Relaxed structures from a DFT study of interstitial H at the coincidence interface of Al3Sc(111) with Ru(0001)

They can include metastable forms and reference structures, such as a clean host or a free molecule. Learned potentials proposed many of the starting structures, and made any amorphous part.

A periodic cell (Al54HRu52Sc18), relaxed in r2SCAN with the first 25 atoms held:
125
Lattice="8.6688 5.0049 0 -8.6688 5.0049 0 0 0 22.5399" pbc="T T T"
Ru -1.45 5.388 18.533
Ru 0.716 7.213 18.533
Ru -1.947 8.177 18.533
Ru -0.723 2.644 18.589
Ru -3.371 3.463 18.593
Ru 3.981 3.914 18.589
Ru -5.94 4.21 18.589
Ru 1.167 4.574 18.629
Ru 6.015 5.798 18.593
Ru -3.961 6.318 18.629
Ru 3.344 6.512 18.593
Ru 0.113 9.886 18.629
Ru 1.996 1.921 18.665
Al 3.461 2.65 20.705
Al -2.259 2.723 20.696
Al 0.632 2.825 20.705
Al 4.818 5.204 20.696
Al -6.774 5.293 20.705
Al 3.428 7.845 20.696
Al -0.73 5.262 20.84
Al -2.417 7.616 20.84
Al 0.465 7.9 20.84
Sc -3.724 5.145 20.895
Sc 7.648 5.263 20.895
Sc 2.064 5.365 20.895
Al 0.55 1.108 0.634
Al 1.998 3.596 0.636
Al -5.237 6.104 0.636
Al -3.78 3.58 0.668
Sc -0.885 3.584 0.654
Sc 4.86 3.601 0.653
Al -2.32 6.094 0.673
Al 0.546 6.13 0.67
Al 3.453 6.123 0.664
Al 6.305 6.111 0.665
Al -0.917 8.592 0.674
Sc 2.003 8.629 0.653
Al -0.899 1.948 3.02
Sc 1.989 1.943 3.001
Al -5.24 4.445 3.021
Al -2.336 4.44 3.03
Al 0.546 4.442 3.017
Al 3.438 4.442 3.021
Al 6.314 4.44 3.028
Al -3.792 6.95 3.017
Sc -0.899 6.948 3.019
Sc 4.88 6.948 3.017
Al 1.991 6.96 3.03
Al 0.545 9.452 3.017
Al -2.352 2.792 5.388
Al 0.539 2.792 5.379
Al 3.435 2.786 5.377
Al -6.686 5.283 5.378
Sc -3.799 5.288 5.388
Al -0.906 5.277 5.372
Sc 1.992 5.284 5.389
Al 4.881 5.29 5.385
Sc 7.765 5.296 5.389
Al -2.352 7.799 5.371
Al 0.552 7.793 5.372
Al 3.43 7.787 5.386
Al 0.515 1.141 7.745
Al 2.01 3.641 7.747
Sc 4.918 3.631 7.739
Al -5.24 6.103 7.747
Al -2.377 6.128 7.728
Al 0.558 6.103 7.726
Sc 1.958 8.595 7.749
Al -0.895 8.665 7.727
Al -3.831 3.63 7.753
Sc -0.929 3.664 7.752
Al 3.451 6.103 7.756
Al 6.329 6.167 7.759
Sc 1.98 1.961 10.037
Sc -0.894 6.972 9.995
Sc 4.86 7.002 10.11
Al -0.891 2.233 10.226
Al 3.639 4.326 10.197
Al -5.522 4.351 10.21
Al 0.547 4.447 10.227
Al -2.547 4.621 10.2
Al 6.532 4.586 10.172
Al 1.957 6.702 10.184
Al -3.779 7.014 10.226
Al 0.511 9.496 10.239
Ru -1.158 1.04 12.325
Ru 3.433 2.478 12.251
Ru 0.832 3.033 12.323
Ru -4.345 4.476 12.305
Ru 2.813 5.1 12.347
Ru -7.062 5.379 12.329
Ru 0.226 5.816 12.319
Ru -2.334 6.499 12.257
Ru -0.493 8.448 12.314
Ru -1.776 3.751 12.378
Ru 5.486 4.241 12.363
Ru 2.285 7.749 12.379
Ru 4.889 6.908 12.564
H -4.07 6.216 12.658
Ru 1.993 1.924 14.447
Ru -0.657 2.63 14.444
Ru 3.948 3.86 14.444
Ru -5.971 4.263 14.446
Ru 1.294 4.581 14.429
Ru -1.33 5.362 14.418
Ru 0.671 7.319 14.413
Ru -2.02 8.068 14.411
Ru 0.034 9.987 14.429
Ru -3.313 3.466 14.505
Ru 6.022 5.725 14.487
Ru -4.017 6.185 14.475
Ru 3.296 6.541 14.492
Ru -1.067 1.105 16.525
Ru 3.529 2.333 16.527
Ru 0.873 3.046 16.525
Ru -1.77 3.828 16.52
Ru 5.536 4.226 16.52
Ru -4.439 4.665 16.531
Ru 2.824 4.979 16.52
Ru -7.088 5.39 16.525
Ru 0.197 5.751 16.471
Ru -2.447 6.569 16.476
Ru 4.889 6.916 16.519
Ru 2.223 7.712 16.517
Ru -0.423 8.452 16.47

A periodic cell (Al54HRu52Sc18), relaxed in r2SCAN with the first 25 atoms held:
125
Lattice="8.6688 5.0049 0 -8.6688 5.0049 0 0 0 22.5399" pbc="T T T"
Ru -1.45 5.388 18.533
Ru 0.716 7.213 18.533
Ru -1.947 8.177 18.533
Ru -0.723 2.644 18.589
Ru -3.371 3.463 18.593
Ru 3.981 3.914 18.589
Ru -5.94 4.21 18.589
Ru 1.167 4.574 18.629
Ru 6.015 5.798 18.593
Ru -3.961 6.318 18.629
Ru 3.344 6.512 18.593
Ru 0.113 9.886 18.629
Ru 1.996 1.921 18.665
Al 3.461 2.65 20.705
Al -2.259 2.723 20.696
Al 0.632 2.825 20.705
Al 4.818 5.204 20.696
Al -6.774 5.293 20.705
Al 3.428 7.845 20.696
Al -0.73 5.262 20.84
Al -2.417 7.616 20.84
Al 0.465 7.9 20.84
Sc -3.724 5.145 20.895
Sc 7.648 5.263 20.895
Sc 2.064 5.365 20.895
Al 0.576 1.048 0.639
Al 2.024 3.54 0.635
Al -5.213 6.046 0.644
Al -3.753 3.523 0.658
Sc -0.858 3.525 0.655
Sc 4.886 3.541 0.657
Al -2.292 6.038 0.672
Al 0.57 6.072 0.678
Al 3.48 6.064 0.667
Al 6.33 6.051 0.676
Al -0.891 8.538 0.673
Sc 2.031 8.568 0.654
Sc 2.033 1.849 3.007
Al -0.855 1.85 3.026
Al -2.291 4.343 3.032
Al 0.589 4.345 3.023
Al 3.482 4.347 3.024
Al 6.356 4.343 3.033
Al -5.196 4.351 3.022
Al -3.748 6.851 3.021
Sc -0.857 6.851 3.023
Al 2.034 6.861 3.033
Sc 4.922 6.855 3.017
Al 0.59 9.355 3.018
Al -2.281 2.654 5.384
Al 0.6 2.655 5.389
Al 3.501 2.653 5.384
Sc -3.738 5.148 5.391
Al -0.843 5.141 5.382
Sc 2.054 5.149 5.395
Sc 7.836 5.148 5.388
Al -6.624 5.156 5.383
Al 4.946 5.152 5.384
Al -2.292 7.658 5.38
Al 0.613 7.652 5.377
Al 3.493 7.65 5.388
Al -2.316 5.943 7.742
Al 0.653 5.942 7.738
Al 6.418 5.972 7.698
Sc 2.035 8.447 7.739
Al 0.579 0.974 7.767
Al -3.751 3.432 7.757
Sc -0.844 3.498 7.774
Al 2.091 3.468 7.761
Sc 4.989 3.457 7.758
Al -5.168 5.936 7.751
Al 3.536 5.936 7.763
Al -0.817 8.465 7.75
Sc -0.806 6.678 10.027
Sc 2.054 1.767 10.067
Sc 5.125 6.656 10.085
Al -5.352 4.123 10.194
Al 6.532 4.062 10.23
Al -2.581 4.406 10.154
Al 0.9 4.403 10.246
Al 2.15 6.645 10.181
Al -3.784 6.728 10.229
Al 0.671 9.208 10.247
Al 3.728 4.126 10.251
Al -0.715 2.429 10.368
H 7.023 5.906 10.669
Ru -1.207 1.08 12.346
Ru 3.534 2.37 12.332
Ru -4.35 4.689 12.324
Ru 2.812 5.094 12.312
Ru -7.103 5.377 12.326
Ru 0.237 5.812 12.328
Ru -2.42 6.573 12.328
Ru -0.522 8.472 12.319
Ru 0.857 3.05 12.356
Ru -1.779 3.836 12.399
Ru 5.437 4.321 12.407
Ru 2.215 7.774 12.374
Ru 4.826 6.987 12.516
Ru 1.989 1.925 14.449
Ru -0.675 2.662 14.445
Ru -5.978 4.284 14.438
Ru 1.295 4.607 14.442
Ru -8.651 5.008 14.425
Ru -1.339 5.403 14.424
Ru -4.021 6.218 14.435
Ru 0.649 7.333 14.422
Ru -2.037 8.12 14.428
Ru -3.335 3.51 14.48
Ru 3.933 3.873 14.45
Ru 5.976 5.786 14.491
Ru 3.282 6.554 14.48
Ru -1.082 1.121 16.521
Ru 3.528 2.338 16.527
Ru 0.866 3.057 16.523
Ru -1.784 3.845 16.518
Ru 5.524 4.253 16.521
Ru -4.444 4.689 16.521
Ru 2.82 4.991 16.523
Ru -7.098 5.398 16.523
Ru 0.189 5.763 16.477
Ru -2.463 6.588 16.476
Ru 4.871 6.945 16.519
Ru 2.218 7.72 16.514
Ru -0.428 8.469 16.475

A periodic cell (Al54HRu52Sc18), relaxed in r2SCAN with the first 25 atoms held:
125
Lattice="8.6688 5.0049 0 -8.6688 5.0049 0 0 0 22.5399" pbc="T T T"
Ru -1.45 5.388 18.533
Ru 0.716 7.213 18.533
Ru -1.947 8.177 18.533
Ru -0.723 2.644 18.589
Ru -3.371 3.463 18.593
Ru 3.981 3.914 18.589
Ru -5.94 4.21 18.589
Ru 1.167 4.574 18.629
Ru 6.015 5.798 18.593
Ru -3.961 6.318 18.629
Ru 3.344 6.512 18.593
Ru 0.113 9.886 18.629
Ru 1.996 1.921 18.665
Al 3.461 2.65 20.705
Al -2.259 2.723 20.696
Al 0.632 2.825 20.705
Al 4.818 5.204 20.696
Al -6.774 5.293 20.705
Al 3.428 7.845 20.696
Al -0.73 5.262 20.84
Al -2.417 7.616 20.84
Al 0.465 7.9 20.84
Sc -3.724 5.145 20.895
Sc 7.648 5.263 20.895
Sc 2.064 5.365 20.895
Al 0.554 1.117 0.63
Al 2.001 3.605 0.635
Al -5.232 6.113 0.634
Al -3.775 3.589 0.669
Sc -0.88 3.593 0.654
Sc 4.863 3.611 0.65
Al -2.315 6.104 0.671
Al 0.55 6.14 0.671
Al 3.458 6.136 0.659
Al 6.309 6.12 0.664
Al -0.914 8.6 0.674
Sc 2.007 8.639 0.655
Al -0.892 1.962 3.017
Sc 1.993 1.959 2.993
Al -5.235 4.46 3.019
Al -2.326 4.455 3.028
Al 0.552 4.461 3.019
Al 3.442 4.464 3.012
Al 6.317 4.454 3.029
Al -3.784 6.965 3.01
Sc -0.891 6.965 3.023
Al 1.997 6.98 3.034
Sc 4.887 6.963 3.015
Al 0.55 9.467 3.015
Al 3.457 2.835 5.333
Al -2.336 2.812 5.384
Al 0.549 2.815 5.379
Al -6.681 5.308 5.369
Sc -3.781 5.306 5.377
Al -0.892 5.304 5.38
Sc 1.999 5.311 5.391
Al 4.889 5.316 5.383
Sc 7.769 5.312 5.385
Al -2.336 7.817 5.378
Al 0.57 7.823 5.387
Al 3.437 7.81 5.388
Al -5.219 6.232 7.583
Al 0.485 1.185 7.732
Al -3.786 3.626 7.73
Sc 4.926 3.654 7.743
Al 0.58 6.145 7.742
Al -0.876 8.674 7.744
Sc -0.917 3.696 7.757
Al 2.013 3.663 7.753
Al -2.371 6.146 7.752
Al 3.451 6.13 7.753
Al 6.344 6.185 7.753
Sc 2.005 8.684 7.798
H -5.848 5.223 8.958
Sc 2.056 1.893 10.004
Sc -0.874 6.957 10.037
Sc 4.885 6.997 10.084
Al -0.859 2.24 10.233
Al 3.623 4.328 10.196
Al 0.609 4.419 10.239
Al -2.605 4.639 10.213
Al 6.499 4.585 10.16
Al 1.977 6.671 10.202
Al -3.712 7.092 10.267
Al 0.428 9.559 10.27
Al -5.62 4.168 10.428
Ru -1.165 1.023 12.314
Ru 3.527 2.343 12.325
Ru 0.85 3.006 12.322
Ru 2.817 5.079 12.349
Ru -7.064 5.37 12.343
Ru 0.238 5.807 12.316
Ru -2.415 6.482 12.327
Ru -0.489 8.434 12.34
Ru -1.779 3.746 12.364
Ru 5.478 4.216 12.362
Ru -4.323 4.616 12.366
Ru 2.259 7.703 12.422
Ru 4.887 6.9 12.546
Ru -0.662 2.626 14.436
Ru 3.947 3.845 14.442
Ru 1.294 4.572 14.429
Ru -1.328 5.351 14.416
Ru -4.02 6.189 14.438
Ru 0.658 7.305 14.432
Ru -2.021 8.07 14.419
Ru 0.033 9.983 14.436
Ru 1.997 1.912 14.452
Ru -3.32 3.465 14.486
Ru -5.969 4.256 14.454
Ru 6.011 5.726 14.482
Ru 3.31 6.526 14.499
Ru -1.072 1.105 16.519
Ru 3.533 2.325 16.526
Ru 0.87 3.043 16.524
Ru -1.774 3.824 16.515
Ru 5.534 4.226 16.518
Ru -4.435 4.669 16.525
Ru 2.823 4.971 16.523
Ru -7.088 5.387 16.527
Ru 0.194 5.742 16.476
Ru -2.453 6.564 16.473
Ru 4.89 6.917 16.521
Ru 2.226 7.705 16.521
Ru -0.424 8.452 16.477

A periodic cell (Al54HRu52Sc18), relaxed in r2SCAN with the first 25 atoms held:
125
Lattice="8.6688 5.0049 0 -8.6688 5.0049 0 0 0 22.5399" pbc="T T T"
Ru -1.45 5.388 18.533
Ru 0.716 7.213 18.533
Ru -1.947 8.177 18.533
Ru -0.723 2.644 18.589
Ru -3.371 3.463 18.593
Ru 3.981 3.914 18.589
Ru -5.94 4.21 18.589
Ru 1.167 4.574 18.629
Ru 6.015 5.798 18.593
Ru -3.961 6.318 18.629
Ru 3.344 6.512 18.593
Ru 0.113 9.886 18.629
Ru 1.996 1.921 18.665
Al 3.461 2.65 20.705
Al -2.259 2.723 20.696
Al 0.632 2.825 20.705
Al 4.818 5.204 20.696
Al -6.774 5.293 20.705
Al 3.428 7.845 20.696
Al -0.73 5.262 20.84
Al -2.417 7.616 20.84
Al 0.465 7.9 20.84
Sc -3.724 5.145 20.895
Sc 7.648 5.263 20.895
Sc 2.064 5.365 20.895
Al 0.566 1.095 0.634
Al 2.012 3.583 0.635
Al -5.221 6.092 0.64
Al -3.763 3.568 0.665
Sc -0.869 3.572 0.658
Sc 4.876 3.589 0.654
Al -2.304 6.084 0.672
Al 0.561 6.118 0.673
Al 3.47 6.112 0.661
Al 6.322 6.098 0.669
Al -0.901 8.58 0.674
Sc 2.02 8.617 0.654
Al -0.873 1.928 3.023
Sc 2.015 1.923 3.002
Al -5.212 4.426 3.021
Al -2.309 4.42 3.032
Al 0.57 4.42 3.024
Al 3.46 4.422 3.016
Al 6.341 4.419 3.028
Al -3.765 6.931 3.02
Sc -0.873 6.926 3.024
Al 2.015 6.94 3.032
Sc 4.905 6.929 3.013
Al 0.572 9.431 3.017
Al -2.312 2.768 5.385
Al 0.577 2.765 5.388
Al 3.47 2.759 5.379
Al -0.867 5.241 5.387
Al 4.91 5.242 5.358
Al -6.646 5.255 5.378
Sc -3.76 5.268 5.387
Sc 2.028 5.257 5.393
Sc 7.811 5.262 5.387
Al -2.31 7.767 5.379
Al 0.588 7.759 5.379
Al 3.467 7.761 5.385
Al 6.324 6.067 7.627
Al -3.813 3.633 7.73
Sc 4.963 3.594 7.75
Al -5.194 6.073 7.745
Al -2.316 6.095 7.746
Al 0.609 6.057 7.746
Sc 2.007 8.557 7.749
Al 0.597 1.093 7.753
Sc -0.904 3.589 7.8
Al 2.057 3.61 7.752
Al 3.508 6.075 7.757
Al -0.84 8.626 7.753
H -1.856 2.238 8.99
Sc -0.807 6.928 10.041
Sc 5.054 6.976 10.044
Sc 2.073 1.936 10.052
Al -5.46 4.284 10.241
Al 3.723 4.328 10.217
Al 0.716 4.461 10.248
Al 6.59 4.499 10.204
Al -2.547 4.651 10.242
Al 2.106 6.691 10.171
Al -3.732 7.007 10.244
Al 0.566 9.483 10.229
Al -0.701 2.271 10.375
Ru -1.199 1.033 12.348
Ru 3.537 2.356 12.335
Ru 2.797 5.082 12.329
Ru -7.058 5.377 12.333
Ru 0.219 5.804 12.332
Ru -2.418 6.495 12.324
Ru -0.502 8.466 12.314
Ru 0.86 3.041 12.354
Ru -1.785 3.756 12.386
Ru 5.471 4.244 12.378
Ru -4.342 4.627 12.355
Ru 2.241 7.749 12.378
Ru 4.869 6.918 12.525
Ru -0.665 2.638 14.449
Ru 3.941 3.857 14.447
Ru -5.975 4.261 14.446
Ru 1.294 4.59 14.442
Ru -8.636 4.986 14.431
Ru -1.338 5.364 14.422
Ru -4.022 6.195 14.435
Ru 0.657 7.319 14.417
Ru -2.024 8.081 14.417
Ru 1.996 1.917 14.453
Ru -3.329 3.47 14.484
Ru 5.988 5.745 14.486
Ru 3.29 6.541 14.477
Ru -1.077 1.108 16.52
Ru 3.531 2.328 16.527
Ru 0.87 3.046 16.527
Ru -1.78 3.829 16.517
Ru 5.532 4.232 16.517
Ru -4.44 4.672 16.523
Ru 2.823 4.983 16.522
Ru -7.092 5.391 16.525
Ru 0.191 5.752 16.476
Ru -2.458 6.572 16.473
Ru 4.877 6.923 16.519
Ru 2.222 7.709 16.517
Ru -0.426 8.456 16.472

A slab (Al54HRu52Sc18), relaxed in r2SCAN with the first 25 atoms held:
125
Lattice="8.6688 5.0049 0 -8.6688 5.0049 0 0 0 33.41" pbc="T T F"
Ru -1.451 5.388 12.631
Ru 0.715 7.212 12.631
Ru -1.948 8.176 12.631
Ru -0.724 2.643 12.686
Ru -3.372 3.462 12.69
Ru 3.98 3.913 12.686
Ru -5.941 4.21 12.686
Ru 1.166 4.573 12.726
Ru 6.014 5.797 12.69
Ru -3.962 6.317 12.726
Ru 3.343 6.512 12.69
Ru 0.112 9.886 12.726
Ru 1.995 1.92 12.762
Al 3.46 2.649 14.802
Al -2.259 2.723 14.794
Al 0.631 2.825 14.802
Al 4.817 5.203 14.794
Al -6.775 5.292 14.802
Al 3.427 7.845 14.794
Al -0.731 5.261 14.937
Al -2.418 7.616 14.937
Al 0.465 7.899 14.937
Sc -3.725 5.145 14.993
Sc 7.647 5.262 14.993
Sc 2.063 5.365 14.993
H 0.007 9.99 5.559
Ru -1.147 1.177 6.476
Ru 3.541 2.291 6.506
Ru 0.891 3.074 6.502
Ru -1.781 3.819 6.509
Ru 5.531 4.233 6.504
Ru -4.468 4.614 6.508
Ru 2.882 4.991 6.504
Ru -7.065 5.395 6.472
Ru 0.198 5.775 6.503
Ru -2.437 6.561 6.505
Ru 4.903 6.922 6.508
Ru 2.231 7.675 6.505
Ru -0.455 8.406 6.472
Ru 1.995 1.919 8.519
Ru -0.669 2.675 8.521
Ru -3.345 3.465 8.528
Ru 3.985 3.85 8.521
Ru -5.997 4.227 8.52
Ru 1.318 4.596 8.516
Ru -1.356 5.375 8.511
Ru 6.002 5.766 8.527
Ru -4.01 6.166 8.52
Ru 3.327 6.526 8.524
Ru 0.677 7.293 8.511
Ru -2.005 8.097 8.51
Ru 0.014 9.998 8.512
Ru -1.085 1.122 10.609
Ru 3.532 2.323 10.616
Ru 0.873 3.049 10.619
Ru -1.796 3.831 10.609
Ru 5.547 4.247 10.612
Ru -4.447 4.656 10.614
Ru 2.841 4.984 10.615
Ru -7.095 5.388 10.614
Ru 0.192 5.746 10.581
Ru -2.459 6.574 10.581
Ru 4.883 6.924 10.595
Ru 2.233 7.69 10.611
Ru -0.42 8.455 10.577
Al 0.55 1.098 17.283
Al -3.779 3.569 17.308
Sc -0.882 3.574 17.297
Al 1.998 3.586 17.283
Sc 4.859 3.59 17.296
Al -5.237 6.095 17.284
Al -2.321 6.084 17.319
Al 0.548 6.118 17.319
Al 3.453 6.114 17.309
Al 6.306 6.1 17.309
Al -0.917 8.584 17.319
Sc 2.002 8.62 17.296
Al -0.897 1.931 19.671
Sc 1.992 1.927 19.651
Al -5.236 4.428 19.672
Al -2.333 4.423 19.682
Al 0.548 4.429 19.669
Al 3.438 4.428 19.672
Al 6.315 4.423 19.682
Al -3.788 6.932 19.669
Sc -0.898 6.932 19.668
Al 1.992 6.946 19.682
Sc 4.881 6.932 19.659
Al 0.545 9.436 19.669
Al -2.343 2.764 22.037
Al 0.546 2.764 22.033
Al 3.434 2.764 22.033
Al -6.68 5.267 22.036
Sc -3.791 5.268 22.041
Al -0.9 5.266 22.04
Sc 1.99 5.268 22.042
Al 4.878 5.267 22.039
Sc 7.769 5.269 22.042
Al -2.345 7.77 22.037
Al 0.546 7.771 22.037
Al 3.435 7.77 22.036
Al 0.518 1.084 24.44
Al -3.791 3.632 24.437
Sc -0.902 3.601 24.374
Al 1.987 3.632 24.436
Sc 4.875 3.601 24.374
Al -5.213 6.09 24.439
Al -2.372 6.089 24.442
Al 0.568 6.09 24.441
Al 3.407 6.09 24.441
Al 6.346 6.09 24.441
Al -0.902 8.639 24.438
Sc 1.987 8.608 24.375
Sc 1.986 1.94 26.722
Sc -0.904 6.945 26.724
Sc 4.875 6.945 26.723
Al -0.904 1.91 26.892
Al -5.214 4.456 26.892
Al -2.373 4.456 26.889
Al 0.565 4.457 26.894
Al 3.405 4.457 26.888
Al 6.344 4.456 26.895
Al -3.793 6.915 26.892
Al 1.986 6.917 26.894
Al 0.516 9.461 26.888

A slab (Al54HRu52Sc18), relaxed in r2SCAN with the first 25 atoms held:
125
Lattice="8.6688 5.0049 0 -8.6688 5.0049 0 0 0 33.41" pbc="T T F"
Ru -1.451 5.388 12.631
Ru 0.715 7.212 12.631
Ru -1.948 8.176 12.631
Ru -0.724 2.643 12.686
Ru -3.372 3.462 12.69
Ru 3.98 3.913 12.686
Ru -5.941 4.21 12.686
Ru 1.166 4.573 12.726
Ru 6.014 5.797 12.69
Ru -3.962 6.317 12.726
Ru 3.343 6.512 12.69
Ru 0.112 9.886 12.726
Ru 1.995 1.92 12.762
Al 3.46 2.649 14.802
Al -2.259 2.723 14.794
Al 0.631 2.825 14.802
Al 4.817 5.203 14.794
Al -6.775 5.292 14.802
Al 3.427 7.845 14.794
Al -0.731 5.261 14.937
Al -2.418 7.616 14.937
Al 0.465 7.899 14.937
Sc -3.725 5.145 14.993
Sc 7.647 5.262 14.993
Sc 2.063 5.365 14.993
H -5.553 5.775 5.48
Ru -1.109 1.151 6.504
Ru 3.554 2.313 6.48
Ru 0.868 3.075 6.502
Ru -1.789 3.837 6.505
Ru 5.55 4.223 6.505
Ru -4.444 4.606 6.481
Ru 2.881 4.988 6.506
Ru -7.118 5.379 6.479
Ru 0.21 5.761 6.505
Ru -2.429 6.552 6.501
Ru 4.882 6.921 6.506
Ru 2.222 7.674 6.505
Ru -0.437 8.453 6.503
Ru 1.996 1.916 8.508
Ru -0.677 2.674 8.519
Ru -3.341 3.457 8.533
Ru 3.99 3.857 8.53
Ru -5.993 4.23 8.51
Ru 1.32 4.596 8.518
Ru -1.354 5.375 8.51
Ru 6.006 5.768 8.522
Ru -4.009 6.167 8.509
Ru 3.328 6.522 8.525
Ru 0.674 7.296 8.51
Ru -1.998 8.095 8.509
Ru 0.007 9.999 8.523
Ru -1.084 1.125 10.616
Ru 3.536 2.323 10.613
Ru 0.873 3.05 10.614
Ru -1.797 3.833 10.611
Ru 5.551 4.245 10.612
Ru -4.445 4.655 10.61
Ru 2.839 4.983 10.617
Ru -7.094 5.387 10.612
Ru 0.193 5.745 10.581
Ru -2.46 6.573 10.579
Ru 4.882 6.923 10.598
Ru 2.235 7.689 10.606
Ru -0.417 8.455 10.582
Al 0.55 1.098 17.283
Al -3.779 3.57 17.308
Sc -0.882 3.574 17.297
Al 1.998 3.586 17.283
Sc 4.859 3.59 17.296
Al -5.237 6.095 17.283
Al -2.321 6.084 17.319
Al 0.548 6.119 17.319
Al 3.453 6.114 17.308
Al 6.306 6.101 17.31
Al -0.917 8.584 17.318
Sc 2.003 8.62 17.295
Al -0.898 1.932 19.671
Sc 1.992 1.928 19.65
Al -5.237 4.428 19.672
Al -2.333 4.424 19.682
Al 0.548 4.429 19.669
Al 3.437 4.428 19.672
Al 6.314 4.423 19.682
Al -3.789 6.933 19.669
Sc -0.898 6.933 19.668
Al 1.991 6.946 19.682
Sc 4.88 6.932 19.659
Al 0.545 9.436 19.669
Al -2.344 2.765 22.037
Al 0.545 2.765 22.033
Al 3.434 2.765 22.033
Al -6.68 5.268 22.036
Sc -3.792 5.269 22.041
Al -0.901 5.267 22.04
Sc 1.989 5.269 22.042
Al 4.877 5.267 22.04
Sc 7.768 5.27 22.042
Al -2.346 7.77 22.037
Al 0.545 7.771 22.037
Al 3.434 7.771 22.037
Al 0.517 1.085 24.44
Al -3.792 3.633 24.437
Sc -0.903 3.602 24.374
Al 1.986 3.633 24.436
Sc 4.874 3.602 24.374
Al -5.214 6.091 24.439
Al -2.373 6.09 24.442
Al 0.567 6.091 24.442
Al 3.406 6.091 24.441
Al 6.345 6.091 24.441
Al -0.904 8.64 24.438
Sc 1.986 8.609 24.375
Sc 1.984 1.941 26.723
Sc -0.906 6.946 26.724
Sc 4.874 6.946 26.723
Al -0.905 1.911 26.892
Al -5.215 4.457 26.892
Al -2.374 4.457 26.889
Al 0.564 4.458 26.894
Al 3.404 4.458 26.888
Al 6.343 4.457 26.895
Al -3.794 6.916 26.892
Al 1.984 6.918 26.894
Al 0.515 9.463 26.888

A slab (Al54HRu52Sc18), relaxed in r2SCAN with the first 25 atoms held:
125
Lattice="8.6688 5.0049 0 -8.6688 5.0049 0 0 0 33.41" pbc="T T F"
Ru -1.451 5.388 12.631
Ru 0.715 7.212 12.631
Ru -1.948 8.176 12.631
Ru -0.724 2.643 12.686
Ru -3.372 3.462 12.69
Ru 3.98 3.913 12.686
Ru -5.941 4.21 12.686
Ru 1.166 4.573 12.726
Ru 6.014 5.797 12.69
Ru -3.962 6.317 12.726
Ru 3.343 6.512 12.69
Ru 0.112 9.886 12.726
Ru 1.995 1.92 12.762
Al 3.46 2.649 14.802
Al -2.259 2.723 14.794
Al 0.631 2.825 14.802
Al 4.817 5.203 14.794
Al -6.775 5.292 14.802
Al 3.427 7.845 14.794
Al -0.731 5.261 14.937
Al -2.418 7.616 14.937
Al 0.465 7.899 14.937
Sc -3.725 5.145 14.993
Sc 7.647 5.262 14.993
Sc 2.063 5.365 14.993
H -4.886 3.081 5.481
Ru -1.114 1.149 6.505
Ru 3.543 2.308 6.504
Ru 0.883 3.063 6.506
Ru -1.77 3.84 6.505
Ru 5.542 4.23 6.505
Ru -4.444 4.617 6.481
Ru 2.88 4.973 6.505
Ru -7.125 5.393 6.502
Ru 0.205 5.76 6.502
Ru -2.444 6.542 6.501
Ru 4.889 6.911 6.481
Ru 2.216 7.695 6.484
Ru -0.438 8.457 6.5
Ru 1.997 1.916 8.517
Ru -0.674 2.672 8.521
Ru -3.345 3.461 8.516
Ru 3.986 3.844 8.52
Ru -5.994 4.234 8.51
Ru 1.317 4.598 8.518
Ru -1.352 5.379 8.51
Ru 6.009 5.763 8.533
Ru -4.01 6.177 8.526
Ru 3.327 6.526 8.517
Ru 0.666 7.294 8.516
Ru -2 8.093 8.506
Ru 0.008 10 8.515
Ru -1.085 1.122 10.616
Ru 3.53 2.322 10.62
Ru 0.873 3.05 10.616
Ru -1.799 3.833 10.607
Ru 5.545 4.245 10.611
Ru -4.445 4.656 10.61
Ru 2.843 4.984 10.611
Ru -7.095 5.388 10.614
Ru 0.194 5.745 10.583
Ru -2.458 6.572 10.583
Ru 4.883 6.923 10.592
Ru 2.232 7.689 10.604
Ru -0.419 8.459 10.583
Al 0.551 1.097 17.282
Al -3.778 3.569 17.308
Sc -0.881 3.573 17.296
Al 1.999 3.585 17.282
Sc 4.86 3.589 17.296
Al -5.236 6.094 17.283
Al -2.32 6.083 17.318
Al 0.549 6.118 17.318
Al 3.454 6.113 17.308
Al 6.307 6.099 17.309
Al -0.916 8.583 17.319
Sc 2.003 8.619 17.294
Sc 1.993 1.926 19.65
Al -0.896 1.93 19.671
Al -5.236 4.426 19.672
Al -2.332 4.422 19.681
Al 0.549 4.428 19.668
Al 3.439 4.426 19.671
Al 6.316 4.422 19.681
Al -3.788 6.931 19.669
Sc -0.897 6.931 19.667
Al 1.993 6.945 19.681
Sc 4.882 6.931 19.657
Al 0.546 9.435 19.668
Al -2.343 2.763 22.036
Al 0.547 2.763 22.032
Al 3.435 2.763 22.032
Al -6.679 5.266 22.035
Sc -3.79 5.266 22.04
Al -0.899 5.265 22.039
Sc 1.99 5.266 22.04
Al 4.879 5.265 22.038
Sc 7.769 5.267 22.04
Al -2.344 7.768 22.037
Al 0.547 7.769 22.036
Al 3.436 7.769 22.035
Al 0.519 1.082 24.439
Al -3.79 3.63 24.436
Sc -0.901 3.599 24.373
Al 1.988 3.631 24.434
Sc 4.876 3.6 24.373
Al -5.212 6.089 24.438
Al -2.372 6.087 24.44
Al 0.568 6.089 24.44
Al 3.408 6.088 24.439
Al 6.346 6.088 24.439
Al -0.902 8.637 24.437
Sc 1.988 8.606 24.374
Sc 1.986 1.939 26.721
Sc -0.904 6.943 26.722
Sc 4.875 6.943 26.721
Al -0.903 1.909 26.889
Al -5.214 4.454 26.89
Al -2.373 4.454 26.887
Al 0.566 4.455 26.892
Al 3.405 4.455 26.886
Al 6.345 4.454 26.893
Al -3.793 6.913 26.891
Al 1.986 6.915 26.892
Al 0.516 9.46 26.886
